Relaxed structures: P21/c MoO2(10-1) on P63/mmc Ru(0001)

1 cell of MoO2(10-1) on 4 of Ru(0001), with [010] along [1-100]; the film is strained by −3.1% and −3.9% in the plane and +4.4% along its normal. The learned potential PET-MAD placed the film on the substrate, for up to three pairs of terminations. DFT then relaxed up to 6 Å on each side of the interface, with the rest of the substrate held and the rest of the film rigid, and the same atoms of each slab alone.

The interface (10 Mo, 20 O and 24 Ru atoms), relaxed in r2SCAN+rVV10:
54
Lattice="0 4.6751 0 -5.3983 0 0 0 0 38.4" pbc="T T F"
Ru -5.397 1.557 7.012
Ru -2.698 1.557 7.012
Ru -4.048 3.895 7.012
Ru -1.349 3.895 7.012
Ru -4.049 0.779 9.064
Ru -1.349 0.779 9.064
Ru -2.699 3.117 9.064
Ru 0 3.117 9.064
Ru -2.7 1.557 11.215
Ru -0.001 1.557 11.215
Ru -4.049 3.895 11.215
Ru -1.35 3.895 11.215
Ru -4.049 0.798 13.342
Ru -1.351 0.798 13.343
Ru -0.003 3.13 13.349
Ru -2.699 3.132 13.361
Ru -2.7 1.569 15.487
Ru 0 1.564 15.482
Ru -4.051 3.931 15.473
Ru -1.354 3.926 15.482
Ru -4.043 0.766 17.54
Ru -1.352 0.766 17.552
Ru -5.396 3.174 17.596
Ru -2.718 3.196 17.645
O -0.037 1.968 19.191
O -2.728 2.123 19.322
Mo -1.276 3.455 19.884
Mo -4.177 3.412 19.972
O -2.718 4.542 20.853
O -0.051 4.624 20.932
O -1.374 2.359 21.524
O -4.118 2.207 21.581
Mo -2.616 1.088 22.39
Mo -0.189 1.147 22.508
O -4.089 0.069 23.396
O -1.434 4.648 23.531
O -2.765 2.296 23.924
O -0.118 2.394 24.051
Mo -4.011 3.478 24.901
Mo -1.585 3.411 25.034
O -0.082 4.454 25.956
O -2.826 4.532 26.091
O -4.146 2.211 26.404
O -1.502 2.126 26.549
Mo -0.004 1.061 27.416
Mo -2.966 1.113 27.523
O -1.458 0.045 28.508
O -4.217 4.642 28.596
O -0.146 2.25 29.031
O -2.864 2.297 29.178
Mo -1.434 3.482 29.905
Mo -4.303 3.441 30.015
O -2.844 4.016 31.097
O -0.212 3.577 31.372

The strained slab of P21/c MoO2(10-1) alone (10 Mo and 20 O atoms), relaxed in r2SCAN+rVV10:
30
Lattice="0 4.6751 0 -5.3983 0 0 0 0 25.92" pbc="T T F"
O -2.776 3.13 6.728
O -0.009 3.114 6.727
Mo -1.389 3.543 7.987
Mo -4.096 3.503 8.082
O -2.74 0.161 8.629
O -0.049 0.144 8.686
O -1.388 2.414 9.433
O -4.104 2.275 9.494
Mo -2.601 1.145 10.42
Mo -0.194 1.181 10.493
O -4.088 0.078 11.322
O -1.417 4.651 11.468
O -2.762 2.326 11.895
O -0.117 2.427 11.996
Mo -4.007 3.507 12.889
Mo -1.58 3.44 13.022
O -0.077 4.482 13.944
O -2.821 4.56 14.079
O -4.141 2.239 14.392
O -1.497 2.155 14.538
Mo -5.397 1.089 15.404
Mo -2.961 1.141 15.511
O -1.453 0.074 16.497
O -4.212 4.671 16.584
O -0.142 2.279 17.02
O -2.859 2.326 17.167
Mo -1.429 3.511 17.893
Mo -4.298 3.47 18.003
O -2.839 4.044 19.085
O -0.207 3.605 19.36
